Relaxed structures: amorphous SiO2/HfO2 with an oxide layer of 75% Dy and 25% Bi

Each slab has the added oxide between SiO2 below and HfO2 above. Learned potentials melted, quenched and relaxed it. DFT then relaxed only its middle, for up to 12 steps.

A slab (Bi2Dy6Hf24O108Si24), relaxed in r2SCAN:
164
Lattice="10.5 0 0 0 10.5 0 0 0 30" pbc="T T F"
O 4.485 0.013 5.106
O 4.401 7.62 5.169
O 4.502 2.638 5.653
O 2.312 8.982 5.746
Si 3.951 9.093 5.705
O 3.802 5.15 5.848
Si 5.057 1.201 6.103
O 6.688 1.162 6.268
Si 4.222 6.594 6.45
O 2.048 3.235 6.481
Si 3.596 3.694 6.497
O 0.42 6.954 6.883
Si 1.615 8.083 6.956
O 10.227 4.294 7.106
O 8.996 0.065 7.155
O 5.656 6.439 7.192
O 4.698 9.013 7.169
O 8.428 6.353 7.382
O 2.917 7.122 7.364
Si 7.608 0.792 7.584
O 4.47 0.941 7.62
Si 0.862 3.185 7.581
Si 9.959 5.845 7.622
O 0.477 1.61 7.764
O 0.916 9.347 7.756
Si 10.395 0.1 8.017
O 4.059 3.789 8.044
Si 6.963 6.134 8.084
Si 5.059 10.08 8.317
O 6.933 4.547 8.375
O 8.03 2.126 8.456
O 6.671 10.283 8.483
O 1.39 3.783 9.008
Si 7.16 3.231 9.223
O 10.351 5.87 9.211
Si 4.242 3.071 9.47
O 6.916 6.909 9.477
O 5.757 2.518 9.582
O 10.053 10.449 9.589
O 3.182 1.867 9.68
O 4.177 9.91 9.701
Si 0.783 4.849 10.077
O 7.971 3.714 10.498
Si 3.433 0.593 10.607
O 4.053 4.004 10.775
Bi 0.198 8.913 10.841
O 1.832 5.737 10.928
O 8.872 7.979 10.898
Si 7.353 7.457 10.973
O 10.484 4.017 11.181
O 6.256 8.55 11.327
O 2.139 0.134 11.462
Si 9.071 3.397 11.599
O 9.22 1.791 11.733
O 4.391 0.842 11.908
O 7.298 6.213 12.047
Si 4.422 4.102 12.346
O 2.685 7.815 12.308
Dy 4.52 9.047 12.33
Si 2.395 6.252 12.365
O 5.983 4.025 12.658
O 3.841 5.57 12.745
O 10.214 9.957 12.723
Si 9.939 1.054 12.944
O 8.574 4.052 12.968
Si 7.241 4.999 13.105
Hf 2.789 1.181 13.359
O 0.812 1.783 13.419
O 3.656 3.061 13.357
O 1.457 5.765 13.624
O 8.075 8.742 13.942
O 5.504 7.979 13.994
O 9.064 1.022 14.324
O 3.601 10.146 14.259
O 7.11 5.308 14.647
O 10.428 7.493 14.808
Si 6.78 8.543 14.809
Hf 9.801 9.316 14.779
Si 0.695 6.123 15.036
Bi 3.724 7.255 15.128
O 1.133 10.085 15.319
O 10.151 4.925 15.379
O 2.566 1.751 15.473
O 6.465 9.947 15.625
Dy 3.835 3.56 15.732
Dy 0.291 1.67 15.788
Dy 7.414 1.334 16.035
O 4.602 5.63 16.075
O 7.012 7.648 16.158
O 5.516 2.408 16.305
O 1.753 6.226 16.279
Hf 2.891 10.289 16.344
O 4.316 8.747 16.492
O 9.291 10.335 16.529
O 8.928 2.894 16.567
Dy 6.683 5.534 16.69
Si 9.852 4.215 16.803
O 0.786 3.589 17.25
Hf 6.223 8.969 17.577
O 0.856 0.942 17.781
O 8.949 5.174 17.785
O 2.069 9.081 17.797
O 3.523 3.382 17.864
O 10.197 7.827 17.884
O 3.51 0.857 18.144
O 6.482 0.574 18.161
O 6.535 3.898 18.175
Dy 1.675 6.951 18.432
Hf 10.253 9.803 18.37
Hf 5.237 2.389 18.492
O 6.589 7.023 18.601
O 8.089 9.095 18.609
Hf 1.902 2.483 18.679
O 4.764 8.945 18.965
Hf 8.788 7.057 19.152
Hf 8.201 3.811 19.392
O 9.892 2.894 19.739
Hf 3.012 9.91 19.657
O 0.201 6.216 19.791
O 3.844 5.979 19.857
O 1.062 9.157 20.026
Hf 7.379 0.136 20.059
O 9.362 0.149 20.099
O 6.95 2.271 20.06
O 1.769 3.904 20.104
Hf 5.237 7.378 20.214
O 1.781 1.25 20.421
O 4.518 3.146 20.351
O 8.188 5.451 20.354
O 4.203 0.463 20.86
O 9.31 7.982 20.933
O 6.738 8.912 20.878
O 3.567 8.334 21.101
Hf 3.245 4.638 21.286
Hf 0.488 2.822 21.467
Hf 0.089 6.345 21.804
O 6.234 6.663 21.815
Hf 10.48 9.753 21.768
Hf 5.789 2.748 21.884
O 6.646 0.728 21.958
O 2.101 6.098 22.103
Hf 3.005 1.007 22.338
O 10.194 4.432 22.384
Hf 7.867 8.05 22.42
O 10.153 1.264 22.481
O 2.252 2.935 22.511
O 4.886 4.559 22.612
O 1.719 10.062 22.642
O 7.674 3.139 22.676
O 0.633 7.973 22.89
Hf 2.724 8.131 22.893
O 8.809 9.729 23.037
O 8.93 6.472 23.126
O 4.721 1.749 23.162
Hf 8.443 1.388 23.596
Hf 5.528 6.272 23.635
O 3.841 9.863 23.594
Hf 5.761 10.315 23.575
O 6.326 8.343 23.746
Hf 8.567 4.515 23.811
O 3.774 7.003 24.138
O 6.913 5.273 24.61
O 9.165 2.859 24.715
O 7 0.696 24.766

A slab (Bi2Dy6Hf24O108Si24), relaxed in r2SCAN:
164
Lattice="10.5 0 0 0 10.5 0 0 0 29" pbc="T T F"
O 0.985 2.749 5.139
O 1.237 5.369 5.266
O 4.037 5.784 5.337
O 2.121 0.061 5.513
O 10.129 0.573 5.514
O 2.299 7.861 5.491
O 9.185 4.072 5.722
Si 1.067 1.28 5.848
Si 0.334 4.105 5.836
O 6.572 4.59 5.825
Si 2.515 6.272 5.814
O 8.583 8.67 5.818
O 7.373 2.01 5.901
O 6.233 7.219 5.885
Si 5.492 5.781 6.151
Si 7.741 3.559 6.353
Si 1.964 9.177 6.388
Si 9.562 9.841 6.426
O 6.373 9.893 6.358
Si 7.108 8.425 6.517
Si 7.122 0.737 6.916
O 0.416 9.106 6.938
O 8.574 0.166 7.443
O 1.441 1.63 7.417
O 0.587 4.054 7.437
O 2.531 6.176 7.431
O 5.068 5.57 7.711
O 2.905 9.26 7.714
O 7.752 3.458 8.008
O 3.155 3.699 7.982
O 7.347 8.009 8.077
O 6.284 1.317 8.173
Si 1.657 3.068 8.153
Si 3.575 5.255 8.266
Si 7.165 2.4 9.082
Si 2.768 8.976 9.318
Si 8.034 8.058 9.559
O 4.365 8.608 9.616
O 8.454 1.611 9.677
O 1.452 2.81 9.724
O 1.467 8.017 9.653
O 3.368 5.517 9.824
O 9.307 7.043 9.77
O 8.836 9.454 9.838
O 2.477 10.194 10.341
O 6.45 3.068 10.371
O 6.581 0.001 10.468
Si 8.191 0.256 10.51
Si 0.233 7.382 10.578
O 6.708 8.018 10.556
Si 5.55 9.213 10.588
O 0.937 5.947 10.965
Si 2.475 5.501 11.164
Si 1.861 2.61 11.264
O 3.081 1.648 11.715
O 2.376 4.037 11.845
O 4.654 9.862 11.793
Si 3.131 10.493 11.815
Si 6.919 3.416 11.91
O 8.849 0.551 11.969
O 0.515 2.166 12.036
O 10.322 8.133 11.952
O 8.541 3.163 12.126
O 6.718 5.031 12.056
O 3.356 6.419 12.143
Si 9.5 1.919 12.556
O 6.147 2.634 13.077
O 7.307 7.393 13.236
O 2.385 10.078 13.15
Si 6.852 5.837 13.447
Si 3.889 6.686 13.62
O 4.299 8.207 13.762
Bi 9.394 7.8 13.875
O 5.313 5.87 14.12
O 9.666 1.928 14.178
O 7.893 5.143 14.449
O 8.674 9.656 14.427
Bi 2.357 2.63 14.686
O 2.877 6.135 14.748
Dy 6.188 8.814 14.735
O 5.016 0.141 15.106
Dy 5.887 2.054 15.103
Dy 2.985 9.515 15.181
Dy 9.273 3.811 15.324
O 1.706 0.877 15.52
Dy 10.065 0.221 15.745
O 4.175 3.191 15.932
O 0.919 3.54 15.944
O 7.609 7.751 16.007
O 7.794 2.51 16.13
O 0.755 8.835 16.065
Dy 4.194 5.738 16.339
O 4.565 8.065 16.264
O 9.967 1.567 17.665
O 9.426 4.121 17.668
O 5.906 1.626 17.822
O 6.054 4.142 17.781
O 2.766 4.397 17.751
Hf 7.876 7.947 17.848
O 2.773 9.504 17.77
Hf 0.931 3.084 17.947
O 5.918 6.723 17.918
O 9.749 6.905 17.851
O 2.678 6.952 17.851
Hf 0.962 8.207 17.942
O 2.582 1.823 17.965
O 9.168 9.549 17.986
Hf 7.699 2.932 18.088
Hf 4.284 2.998 18.158
Hf 4.454 8.291 18.265
O 6.379 9.293 18.369
Hf 2.583 0.339 19.346
Hf 9.772 0.438 19.33
Hf 9.593 5.553 19.344
Hf 5.944 0.42 19.419
Hf 6.104 5.48 19.445
Hf 2.584 5.63 19.424
O 0.864 9.667 19.404
O 0.833 4.432 19.453
O 7.848 4.343 19.627
O 7.871 1.44 19.668
O 4.344 4.414 19.672
O 4.301 9.758 19.727
O 0.842 1.719 19.846
O 0.893 6.936 19.844
O 7.869 6.917 19.786
O 4.333 1.741 19.86
O 4.309 6.963 19.895
O 2.594 0.533 21.513
O 6.103 0.536 21.51
O 9.604 0.536 21.506
O 2.592 5.785 21.514
O 6.101 5.79 21.51
O 9.599 5.789 21.517
O 2.597 3.057 21.712
O 6.1 3.061 21.703
O 9.598 3.063 21.704
O 2.607 8.31 21.709
O 6.106 8.313 21.701
O 9.609 8.311 21.709
Hf 0.846 1.943 21.995
Hf 4.35 1.945 21.998
Hf 7.851 1.945 21.991
Hf 0.856 7.193 22.003
Hf 4.356 7.196 21.996
Hf 7.856 7.196 21.997
Hf 2.598 4.528 23.098
Hf 6.101 4.53 23.092
Hf 9.598 4.529 23.098
Hf 2.607 9.778 23.098
Hf 6.109 9.778 23.093
Hf 9.609 9.781 23.093
O 0.85 0.567 23.467
O 4.353 0.569 23.466
O 7.86 0.569 23.461
O 0.844 3.376 23.524
O 4.352 3.38 23.523
O 7.848 3.379 23.52
O 0.85 5.818 23.474
O 4.348 5.82 23.464
O 7.847 5.821 23.47
O 0.861 8.626 23.53
O 4.362 8.628 23.524
O 7.855 8.629 23.522

A slab (Bi2Dy6Hf24O108Si24), relaxed in r2SCAN:
164
Lattice="10.5 0 0 0 10.5 0 0 0 29" pbc="T T F"
O 5.09 1.649 5.1
O 2.459 2.173 5.115
O 3.092 10.142 5.082
O 7.808 2.2 5.365
O 2.63 7.328 5.389
Si 3.602 1.123 5.585
O 6.095 4.151 5.626
O 10.441 2.784 5.68
O 9.418 0.23 5.843
Si 6.279 2.517 5.816
O 2.141 4.635 5.773
O 0.182 6.115 5.835
Si 3.26 8.761 5.933
Si 1.507 3.139 6.012
Si 9.194 1.832 6.141
Si 1.749 6.162 6.165
O 4.846 8.746 6.156
O 8.343 5.433 6.272
O 9.32 8.074 6.399
Si 6.777 5.261 6.617
O 6.265 6.781 6.572
O 7.219 9.412 6.695
Si 9.443 6.507 6.771
Si 8.832 9.543 6.796
Si 6.088 8.315 7.062
O 3.617 1.126 7.216
O 6.202 2.205 7.415
O 2.619 8.9 7.41
O 1.699 2.822 7.607
O 8.988 1.961 7.766
O 1.749 6.509 7.773
O 6.53 4.688 8.117
Si 3.077 2.262 8.243
O 4.138 3.494 8.343
O 9.324 9.931 8.294
O 9.465 6.393 8.403
Si 5.746 3.326 8.493
Si 2.61 7.685 8.485
O 5.972 8.357 8.695
O 3.969 6.852 8.799
Si 9.102 0.922 9.006
O 7.648 0.968 9.71
O 3.006 1.606 9.705
Si 5.217 7.311 9.709
O 1.958 8.072 9.93
O 10.272 1.079 10.101
O 5.942 3.295 10.101
O 5.246 0.116 10.151
Dy 9.539 7.7 10.187
O 6.072 6.085 10.277
Si 6.814 10.449 10.643
Si 3.846 0.725 10.742
O 7.715 9.117 10.852
O 10.038 3.467 11.038
Si 6.141 4.629 11.04
O 4.502 8.049 10.964
Si 2.946 8.469 11.228
O 2.862 10.062 11.247
O 9.667 6.071 11.37
Si 10.408 1.952 11.522
O 7.618 4.476 11.626
Si 9.245 4.621 11.866
O 4.24 1.521 12.114
O 6.711 0.523 12.21
O 1.304 1.839 12.294
O 5.098 4.603 12.271
O 9.263 1.436 12.561
O 2.47 7.773 12.559
O 10.157 8.549 12.574
Si 5.424 0.941 13.125
Dy 8.576 9.897 13.198
O 9.375 4.341 13.441
Bi 3.656 5.567 13.676
O 4.729 10.074 13.742
Hf 0.995 8.099 13.918
Dy 2.619 1.632 13.998
O 5.605 2.076 14.198
O 2.576 3.853 14.248
Bi 6.745 4.122 14.263
O 7.075 9.029 14.435
O 1.742 9.99 14.512
Dy 9.486 2.52 14.606
O 1.17 6.19 14.559
Si 5.503 9.061 14.845
O 9.273 0.378 15.096
O 4.881 7.559 15.094
O 4.987 4.848 15.277
O 0.954 2.071 15.41
O 7.523 5.955 15.618
O 10.426 8.486 15.689
O 7.632 2.822 15.778
Hf 1.28 4.437 15.809
Hf 0.45 10.464 15.941
O 9.882 4.26 16.143
O 3.499 1.541 16.337
Dy 9.536 6.526 16.337
O 5.221 9.872 16.283
Hf 5.811 6.317 16.542
Si 4.689 0.697 16.98
O 1.068 6.051 17.085
O 6.013 1.497 17.61
O 2.234 3.868 17.553
Hf 7.499 2.937 17.703
O 0.921 0.633 17.82
O 6.444 4.686 17.813
O 4.279 5.948 17.919
O 6.314 7.87 17.87
Hf 2.466 2.062 18.308
O 9.231 7.229 18.439
O 3.992 0.301 18.478
O 8.94 1.978 18.594
Hf 2.296 5.777 18.606
O 2.313 7.859 18.631
O 4.091 2.829 19.341
Hf 7.628 8.096 19.31
Hf 10.273 0.839 19.546
Hf 5.222 4.713 19.531
Dy 4.395 7.914 19.462
Hf 0.411 8.084 19.497
O 9.199 9.528 19.475
Hf 5.446 1.191 19.646
O 1.255 2.323 19.858
O 6.572 2.85 19.924
O 0.968 6.228 20.046
O 6.516 6.408 20.038
O 6.333 9.754 19.962
O 1.209 9.821 20.1
O 3.73 5.974 20.182
O 5.207 1.007 21.668
O 10.457 1.012 21.656
O 5.203 4.502 21.67
O 10.453 4.508 21.657
O 5.204 7.998 21.669
O 10.455 8.01 21.658
O 2.487 1.007 21.852
O 7.735 1.005 21.862
O 2.482 4.511 21.854
O 7.729 4.502 21.87
O 2.484 8.01 21.854
O 7.733 8.004 21.865
Hf 1.369 2.758 22.135
Hf 1.368 6.259 22.138
Hf 1.369 9.759 22.138
Hf 6.618 2.752 22.157
Hf 6.618 6.253 22.156
Hf 6.621 9.754 22.152
Hf 3.953 1.005 23.249
Hf 9.21 1.006 23.247
Hf 9.21 4.503 23.248
Hf 9.208 8.005 23.248
Hf 3.951 4.506 23.25
Hf 3.951 8.006 23.25
O 0.005 2.759 23.614
O 5.248 2.753 23.629
O 0.004 6.257 23.615
O 5.249 6.251 23.629
O 0.004 9.761 23.613
O 5.248 9.755 23.619
O 2.806 2.758 23.665
O 8.063 2.752 23.682
O 2.806 6.26 23.669
O 8.064 6.257 23.678
O 2.805 9.757 23.672
O 8.062 9.757 23.678

A slab (Bi2Dy6Hf24O108Si24), relaxed in r2SCAN:
164
Lattice="10.5 0 0 0 10.5 0 0 0 29" pbc="T T F"
O 4.387 8.602 5.016
O 2.157 7.042 5.156
O 7.006 9.18 5.181
O 1.742 9.541 5.234
O 4.971 0.527 5.426
O 9.665 8.575 5.443
Si 2.89 8.423 5.591
Si 5.517 9.542 5.732
O 10.315 5.756 5.835
O 5.868 2.868 5.87
O 2.182 4.626 5.895
O 7.888 6.806 5.939
O 10.125 0.453 5.963
O 8.047 4.34 6.04
Si 8.16 8.385 6.014
Si 1.388 6 6.133
Si 0.329 9.527 6.053
O 3.144 2.26 6.178
Si 4.702 1.822 6.337
O 0.4 2.81 6.354
Si 8.85 5.644 6.504
Si 1.938 3.24 6.658
Si 7.188 3.207 6.762
Si 9.874 1.693 6.935
O 8.286 2.009 6.918
O 3.113 8.473 7.208
O 5.635 9.435 7.346
O 8.072 8.752 7.609
O 0.643 9.047 7.591
O 1.496 6.551 7.664
O 4.987 1.571 7.93
O 8.966 5.626 8.127
Si 1.843 8.073 8.132
O 1.97 3.516 8.243
O 6.578 3.609 8.232
O 10.328 1.296 8.42
Si 6.776 9.222 8.473
Si 5.504 2.685 9.02
O 6.277 8.058 9.42
O 4.169 3.406 9.535
O 7.125 10.423 9.49
Si 2.611 3.001 9.626
O 2.444 8.129 9.627
O 2.128 1.434 9.732
Si 8.818 5.718 9.743
Si 0.497 1.078 9.876
O 9.678 7.074 10.107
O 0.526 9.954 10.135
O 7.233 5.827 10.182
O 6.152 2.08 10.367
O 4.573 6.426 10.35
O 9.394 4.467 10.533
Si 6.128 6.933 10.565
Si 3.174 7.143 10.71
Si 6.431 0.568 10.842
Bi 9.412 8.902 10.938
O 2.12 3.586 11.034
O 2.002 6.121 11.079
O 10.368 1.77 11.162
O 5.196 10.336 11.545
O 7.693 0.592 11.889
O 6.377 7.571 12.017
O 3.477 8.155 11.96
Bi 2.452 10 11.955
Si 2.135 4.835 12.056
Dy 9.62 3.53 12.369
O 0.587 8.687 12.556
O 0.898 4.613 13.083
O 3.37 5.05 13.06
Dy 5.276 8.896 13.264
Si 8.06 0.371 13.447
O 8.899 9.455 13.619
O 8.515 4.964 13.788
O 9.015 1.59 13.899
O 3.312 9.916 13.877
Si 10.294 8.676 13.99
O 6.704 10.471 14.241
O 9.927 7.175 14.48
Dy 2.454 5.089 14.942
Si 8.761 6.06 14.87
O 0.572 9.592 15.071
O 0.675 3.406 15.545
Dy 10.356 1.179 15.62
O 4.502 5.258 15.693
O 7.673 6.927 15.757
O 5.005 8.401 15.761
Dy 2.743 9.419 15.882
O 2.131 7.028 16.091
O 9.319 5.27 16.33
Dy 6.517 10.041 16.371
O 4.879 0.867 16.611
Si 10.435 4.138 16.744
O 1.708 0.845 16.783
O 8.578 0.757 16.763
Hf 5.093 6.598 16.815
O 0.894 4.99 17.715
O 9.993 2.964 17.846
Hf 8.384 6.81 17.754
O 7.237 8.496 17.906
O 6.618 5.837 18.015
O 2.986 8.635 17.96
O 6.874 3.096 18.109
Hf 1.816 6.89 18.099
O 10.321 7.792 18.129
Hf 5.109 2.013 18.169
O 3.414 3.202 18.176
O 3.68 6.059 18.237
Hf 2.039 1.646 18.541
Hf 8.341 1.697 18.529
O 6.549 0.565 18.73
O 3.746 0.77 19.145
O 8.828 5.408 19.259
O 1.315 0.034 19.494
O 8.9 0.055 19.575
Hf 0.036 4.336 19.724
Hf 6.867 4.487 19.677
Hf 10.359 9.132 19.701
Hf 3.269 9.42 19.726
Hf 7.034 9.354 19.71
Hf 3.604 4.62 19.754
O 1.686 5.503 19.929
O 1.422 2.84 20.094
O 5.196 3.003 20.129
O 5.144 8.646 20.07
O 8.667 2.966 20.174
O 5.269 5.523 20.23
O 1.669 8.098 20.157
O 8.587 8.069 20.197
O 3.394 4.095 21.825
O 6.896 4.091 21.824
O 10.394 4.094 21.823
O 3.401 9.34 21.82
O 6.896 9.343 21.823
O 10.402 9.345 21.819
O 3.397 1.566 22.011
O 6.893 1.566 22.015
O 10.395 1.568 22.017
O 3.395 6.815 22.021
O 6.899 6.813 22.012
O 10.391 6.817 22.018
Hf 1.646 2.684 22.303
Hf 5.144 2.685 22.306
Hf 8.643 2.683 22.306
Hf 1.644 7.931 22.303
Hf 5.148 7.931 22.304
Hf 8.645 7.933 22.303
Hf 3.398 0.096 23.402
Hf 6.894 0.098 23.406
Hf 10.397 0.096 23.404
Hf 3.392 5.345 23.411
Hf 6.895 5.347 23.408
Hf 10.39 5.346 23.409
O 1.649 1.242 23.827
O 5.143 1.246 23.834
O 8.643 1.246 23.833
O 1.643 4.05 23.779
O 5.142 4.053 23.78
O 8.643 4.053 23.779
O 1.639 6.492 23.833
O 5.148 6.494 23.831
O 8.641 6.498 23.838
O 1.649 9.3 23.775
O 5.149 9.303 23.777
O 8.649 9.306 23.771

A slab (Bi2Dy6Hf24O108Si24), relaxed in r2SCAN:
164
Lattice="10.5 0 0 0 10.5 0 0 0 29" pbc="T T F"
O 1.002 2.716 5.109
O 2.278 7.878 5.131
O 2.104 0.169 5.172
O 9.487 4.816 5.227
O 1.642 5.239 5.238
O 3.65 2.209 5.375
O 10.461 9.365 5.434
Si 2.14 1.703 5.724
Si 0.465 4.179 5.652
Si 1.547 9.244 5.713
O 4.192 6.049 5.817
Si 2.596 6.413 5.836
O 9.032 7.354 5.817
O 7.857 9.764 5.78
O 6.905 5.936 5.875
O 5.622 3.816 5.973
O 6.033 1.217 6.146
Si 8.516 5.862 6.088
Si 9.152 8.893 6.246
Si 4.952 2.414 6.322
Si 5.515 5.344 6.489
Si 6.982 0.121 6.848
O 0.287 3.91 7.242
O 1.738 9.137 7.317
O 2.01 1.713 7.36
O 2.138 6.531 7.391
O 8.753 5.523 7.652
O 6.092 9.52 7.678
O 8.085 0.843 7.832
O 4.447 2.524 7.873
O 9.304 9.105 7.881
O 5.449 5.414 8.125
O 3.814 0.083 8.24
Si 2.284 7.912 8.213
Si 9.769 4.477 8.342
Si 3.244 1.565 8.402
O 3.886 8.082 8.462
Si 4.805 9.402 8.649
Si 9.037 10.435 8.803
O 8.861 3.386 9.112
O 10.442 0.59 9.253
O 0.036 5.406 9.448
O 1.565 7.599 9.607
Si 5.86 5.595 9.689
O 2.488 1.736 9.804
O 7.002 6.687 9.783
O 6.443 4.109 10.039
O 8.133 10.015 10.096
O 5.442 9.509 10.152
Si 1.013 1.219 10.338
Si 1.155 6.199 10.337
Si 7.886 3.536 10.415
O 2.301 5.207 10.856
O 4.73 5.873 10.852
O 0.332 2.503 10.998
Si 6.812 9.698 10.987
O 7.559 2.124 11.105
Dy 8.674 6.584 11.089
O 1.38 0.032 11.37
O 8.633 4.437 11.542
O 0.305 6.72 11.585
O 7.325 8.401 11.826
Si 3.542 5.513 11.925
O 6.477 0.221 12.22
Si 7.124 1.665 12.602
Bi 10.208 3.076 12.9
O 3.848 4.217 12.857
O 3.023 6.719 12.912
Si 1.52 10.341 12.982
O 8.67 6.871 13.234
O 8.525 1.593 13.425
Si 7.494 7.96 13.409
O 0.423 9.188 13.422
O 3.025 10.041 13.445
O 6.133 2.551 13.537
O 0.854 1.195 13.699
Dy 0.793 6.896 13.69
Bi 4.017 2.433 14.004
O 6.067 7.494 13.964
Dy 4.004 8.321 14.402
O 0.304 4.807 14.455
O 7.964 9.081 14.482
Dy 9.572 10.488 14.586
O 2.115 7.966 15.45
Dy 6.563 4.168 15.787
O 10.34 7.022 15.768
O 4.617 2.943 15.946
O 8.014 5.748 15.986
Hf 9.859 5.051 16.172
O 5.329 6.005 16.177
Dy 6.9 7.709 16.186
O 4.943 9.114 16.201
O 0.028 9.613 16.248
Si 0.796 8.185 16.332
O 8.874 3.245 16.389
O 8.435 8.311 17.744
O 3.374 0.847 17.844
O 0.411 4.24 17.795
O 8.566 0.775 17.861
O 6.084 4.116 17.899
O 0.786 8.088 17.942
O 0.594 0.925 18.041
O 5.852 0.87 17.969
Hf 9.765 2.458 18.115
Hf 4.736 5.999 18.064
Hf 4.654 9.662 18.133
Hf 4.5 2.543 18.202
O 3.381 4.493 18.236
O 5.939 7.775 18.171
O 3.372 7.384 18.336
Hf 9.787 9.704 18.334
Hf 1.732 4.236 19.431
O 8.266 6.045 19.431
Hf 2.028 0.824 19.462
Hf 7.184 0.86 19.475
O 8.325 2.753 19.462
Hf 7.419 7.896 19.505
Hf 7.174 4.437 19.598
Hf 1.939 7.922 19.563
O 3.149 9.603 19.608
O 3.051 2.555 19.675
O 0.511 2.639 19.931
O 5.891 9.645 19.896
O 8.441 9.674 19.892
O 5.775 2.546 19.951
O 5.653 5.884 19.959
O 1.083 6.073 19.968
O 0.613 9.59 19.975
O 1.756 0.836 21.629
O 7.003 0.831 21.617
O 1.759 4.333 21.636
O 7.006 4.338 21.62
O 1.756 7.828 21.629
O 7.005 7.83 21.624
O 4.476 0.824 21.817
O 9.732 0.834 21.819
O 4.482 4.327 21.826
O 9.733 4.33 21.823
O 4.48 7.824 21.823
O 9.731 7.832 21.817
Hf 0.35 2.582 22.118
Hf 5.593 2.576 22.101
Hf 0.35 6.081 22.114
Hf 5.599 6.077 22.111
Hf 0.347 9.581 22.109
Hf 5.594 9.577 22.106
Hf 3.012 0.823 23.214
Hf 8.259 0.831 23.203
Hf 3.015 4.324 23.219
Hf 8.26 4.33 23.206
Hf 3.012 7.823 23.215
Hf 8.262 7.831 23.206
O 1.72 2.576 23.593
O 4.164 2.571 23.636
O 6.968 2.583 23.569
O 9.408 2.58 23.639
O 1.72 6.083 23.591
O 4.164 6.073 23.642
O 6.97 6.082 23.585
O 9.409 6.083 23.632
O 1.72 9.58 23.58
O 4.163 9.573 23.639
O 6.968 9.587 23.575
O 9.409 9.581 23.632

A slab (Bi2Dy6Hf24O108Si24), relaxed in r2SCAN:
164
Lattice="10.5 0 0 0 10.5 0 0 0 29" pbc="T T F"
O 3.56 4.599 5.082
O 1.228 3.155 5.285
O 6.222 5.467 5.337
O 5.62 2.829 5.409
O 1.014 5.761 5.435
O 0.452 0.403 5.68
Si 5.069 4.354 5.729
Si 2.032 4.522 5.734
O 6.392 0.08 5.793
O 8.871 6.285 5.75
O 6.923 8.059 5.858
O 0.21 8.219 5.94
Si 7.275 6.494 6.091
Si 0.953 1.858 6.246
Si 10.4 6.647 6.237
Si 6.131 1.59 6.361
Si 10.399 9.663 6.613
Si 7.186 9.444 6.672
O 8.786 9.761 6.783
O 2.431 1.623 6.856
O 7.603 1.926 6.92
O 10.278 2.245 7.3
O 4.848 4.446 7.336
O 2.263 4.556 7.346
O 5.017 1.381 7.514
O 8.531 4.134 7.676
O 7.056 6.276 7.683
Si 8.781 2.547 7.808
O 0.083 6.417 7.847
Si 3.51 1.493 8.048
O 0.661 9.747 8.058
O 6.623 9.384 8.208
Si 3.548 4.322 8.305
Si 7.683 5.137 8.614
O 3.064 0.186 8.857
O 3.448 2.837 8.952
O 8.624 1.921 9.28
Si 1.537 10.24 9.349
Si 10.111 6.713 9.368
O 9.574 8.284 9.499
O 3.835 5.251 9.604
O 8.727 5.883 9.597
O 6.795 4.311 9.701
Si 6.116 9.484 9.688
O 6.338 0.547 10.045
O 0.836 0.944 10.217
O 4.702 8.993 10.237
Si 7.747 1.23 10.431
O 7.101 8.422 10.415
O 1.667 9.008 10.418
O 0.543 6.322 10.575
Si 8.636 8.766 10.697
O 8.608 10.426 11.005
Si 4.264 5.293 11.168
Si 6.995 3.965 11.313
O 7.326 2.362 11.488
O 4.976 6.699 11.488
Si 4.814 8.289 11.718
Si 0.869 1.346 11.835
O 5.43 4.271 11.823
O 1.9 2.587 11.99
Si 1.928 9.043 12.016
O 8.173 4.684 12.129
O 2.98 5.027 12.104
O 9.04 8.188 12.13
O 3.38 8.536 12.384
O 1.679 0.071 12.511
Dy 9.914 6.123 12.457
O 9.987 1.531 12.645
O 5.861 8.946 12.744
Si 2.104 3.899 12.941
O 1.046 8.126 13.071
O 0.634 4.454 13.268
Dy 8.662 10.023 13.407
Dy 8.976 3.532 14.095
O 6.767 3.207 14.206
O 3.106 3.577 14.188
Dy 5.026 4.655 14.396
O 9.078 5.702 14.535
Si 1.147 8.695 14.661
Hf 5.692 8.692 14.799
O 10.296 9.603 14.781
O 4.686 6.828 14.87
O 7.618 8.534 14.917
O 8.228 0.942 14.961
O 5.444 0.297 15.092
O 2.549 9.391 15.052
Bi 2.875 1.203 15.274
O 1.005 7.413 15.635
O 0.873 1.611 15.685
Hf 6.547 1.86 15.725
Dy 9.232 7.287 15.969
Hf 9.737 0.81 16.328
O 8.688 2.878 16.347
O 5.417 3.535 16.306
Dy 3.182 7.326 16.586
O 5.002 8.642 16.705
O 9.522 9.559 17.332
O 3.355 1.275 17.398
O 3.526 5.212 17.428
O 6.211 0.95 17.691
O 9.474 6.033 17.695
O 6.278 6.285 17.857
O 2.7 9.416 17.921
Hf 5.358 4.553 18.043
Hf 4.635 10.073 17.983
O 9.737 1.423 18.268
Bi 9.233 3.604 18.294
O 2.342 7.066 18.618
O 7.098 3.433 18.734
O 1.715 3.432 18.939
Hf 9.503 10.122 19.242
Hf 2.698 1.822 19.284
O 4.46 3.127 19.284
Hf 2.637 5.215 19.287
O 8.125 8.401 19.343
O 4.779 8.625 19.43
Hf 6.21 1.841 19.543
Hf 9.616 6.845 19.494
Hf 6.357 7.326 19.526
O 0.315 8.519 19.61
Hf 2.296 8.746 19.681
O 1.256 0.346 19.914
O 4.438 0.634 19.871
O 7.816 0.61 20.002
O 4.553 5.734 19.951
O 0.765 5.707 20.055
O 7.909 5.886 20.063
O 2.663 1.866 21.63
O 6.166 1.869 21.628
O 9.657 1.872 21.632
O 2.679 7.115 21.623
O 6.173 7.118 21.623
O 9.665 7.12 21.63
O 2.672 4.588 21.823
O 6.172 4.59 21.826
O 9.671 4.593 21.833
O 2.668 9.84 21.819
O 6.172 9.843 21.818
O 9.67 9.842 21.822
Hf 0.919 0.456 22.113
Hf 4.42 0.457 22.108
Hf 7.92 0.461 22.111
Hf 0.924 5.703 22.113
Hf 4.423 5.706 22.11
Hf 7.92 5.709 22.116
Hf 2.669 3.119 23.216
Hf 6.168 3.12 23.216
Hf 9.667 3.12 23.22
Hf 2.674 8.368 23.208
Hf 6.173 8.371 23.208
Hf 9.671 8.372 23.213
O 0.913 1.823 23.586
O 4.418 1.826 23.583
O 7.913 1.827 23.588
O 0.923 4.266 23.645
O 4.417 4.269 23.641
O 7.918 4.27 23.645
O 0.928 7.074 23.58
O 4.427 7.076 23.581
O 7.917 7.079 23.588
O 0.921 9.515 23.639
O 4.421 9.519 23.633
O 7.923 9.521 23.636
